Relaxed surfaces of CoZnRh2 (P4/mmm)

Miller indices refer to the conventional cell with roughly a = 3.0 Å, c = 6.0 Å. A slab's termination, or an adsorbate's site, needn't be the most stable one. Unless it was free, the lattice is the bulk crystal's, which may come from another functional.

A (102) slab (4 Co, 8 Rh and 4 Zn atoms, net moment 15.2 μB), relaxed in r2SCAN with the first 8 atoms held:
16
Lattice="2.9852 0 0 0 8.4095 0 0 0 20.702" pbc="T T F"
Zn 0 2.009 5.877
Co 0 6.226 5.996
Rh 1.493 8.277 6.028
Rh 1.493 4.145 6.06
Co 0 4.171 8.05
Rh 1.493 6.246 8.022
Zn 0 8.375 8.05
Rh 1.493 2.096 8.077
Zn 0 6.255 10.132
Co 0 2.052 10.171
Rh 1.493 4.133 10.156
Rh 1.493 8.388 10.171
Rh 1.493 2.07 12.156
Rh 1.493 6.349 12.161
Co 0 8.399 12.2
Zn 0 4.209 12.346

A (102) slab with O added as an adsorbate (12 Co, 1 O, 24 Rh and 12 Zn atoms, net moment 46.1 μB), relaxed in r2SCAN with the first 24 atoms held:
49
Lattice="2.9852 8.4095 0 -8.9556 0 0 0 0 20.702" pbc="T T F"
Zn -5.97 2.009 5.877
Zn -2.985 2.009 5.877
Zn 0 2.009 5.877
Co -5.97 6.226 5.996
Co -2.985 6.226 5.996
Co 0 6.226 5.996
Rh -4.478 8.277 6.028
Rh -1.493 8.277 6.028
Rh 1.493 8.277 6.028
Rh -7.463 4.145 6.06
Rh -4.478 4.145 6.06
Rh -1.493 4.145 6.06
Co -5.97 4.171 8.05
Co -2.985 4.171 8.05
Co 0 4.171 8.05
Rh -4.478 6.246 8.022
Rh -1.493 6.246 8.022
Rh 1.493 6.246 8.022
Zn -5.97 8.375 8.05
Zn -2.985 8.375 8.05
Zn 0 8.375 8.05
Rh -7.463 2.096 8.077
Rh -4.478 2.096 8.077
Rh -1.493 2.096 8.077
Rh -4.479 4.145 10.148
Zn -5.987 6.264 10.139
Zn -2.981 6.264 10.106
Zn 0.011 6.256 10.135
Co -5.967 2.048 10.153
Co -2.987 2.057 10.168
Co -0.001 2.053 10.164
Rh -7.457 4.145 10.154
Rh -1.496 4.129 10.165
Rh -4.489 8.392 10.174
Rh -1.477 8.394 10.177
Rh 1.489 8.405 10.176
Rh -7.441 2.095 12.134
Rh -4.504 2.109 12.143
Rh -4.441 6.354 12.14
Rh -1.524 6.35 12.143
Co -5.967 0.013 12.195
Rh -1.489 2.123 12.158
Rh 1.485 6.342 12.187
Co -8.844 0.018 12.298
Co -3.101 0.027 12.302
Zn -2.992 4.203 12.344
Zn 0.012 4.227 12.326
Zn -5.978 4.253 12.333
O 1.491 8.214 13.192

A (102) slab (12 Co, 24 Rh and 12 Zn atoms, net moment 46.3 μB), relaxed in r2SCAN with the first 24 atoms held:
48
Lattice="2.9852 8.4095 0 -8.9556 0 0 0 0 20.702" pbc="T T F"
Zn -5.97 2.009 5.877
Zn -2.985 2.009 5.877
Zn 0 2.009 5.877
Co -5.97 6.226 5.996
Co -2.985 6.226 5.996
Co 0 6.226 5.996
Rh -4.478 8.277 6.028
Rh -1.493 8.277 6.028
Rh 1.493 8.277 6.028
Rh -7.463 4.145 6.06
Rh -4.478 4.145 6.06
Rh -1.493 4.145 6.06
Co -5.97 4.171 8.05
Co -2.985 4.171 8.05
Co 0 4.171 8.05
Rh -4.478 6.246 8.022
Rh -1.493 6.246 8.022
Rh 1.493 6.246 8.022
Zn -5.97 8.375 8.05
Zn -2.985 8.375 8.05
Zn 0 8.375 8.05
Rh -7.463 2.096 8.077
Rh -4.478 2.096 8.077
Rh -1.493 2.096 8.077
Zn -5.97 6.261 10.128
Zn -2.986 6.262 10.128
Zn 0.001 6.261 10.128
Co -5.97 2.056 10.169
Co -2.985 2.058 10.169
Co 0 2.058 10.168
Rh -7.463 4.138 10.157
Rh -4.478 4.138 10.158
Rh -1.493 4.139 10.158
Rh -4.478 8.393 10.172
Rh -1.491 8.392 10.171
Rh 1.493 8.393 10.173
Rh -7.464 2.069 12.154
Rh -4.478 2.069 12.155
Rh -1.493 2.068 12.153
Rh -4.477 6.346 12.157
Rh -1.493 6.346 12.156
Rh 1.493 6.344 12.158
Co -5.97 8.394 12.199
Co -2.985 8.398 12.197
Co 0.001 8.395 12.198
Zn -5.97 4.206 12.343
Zn -2.985 4.206 12.344
Zn 0 4.207 12.343
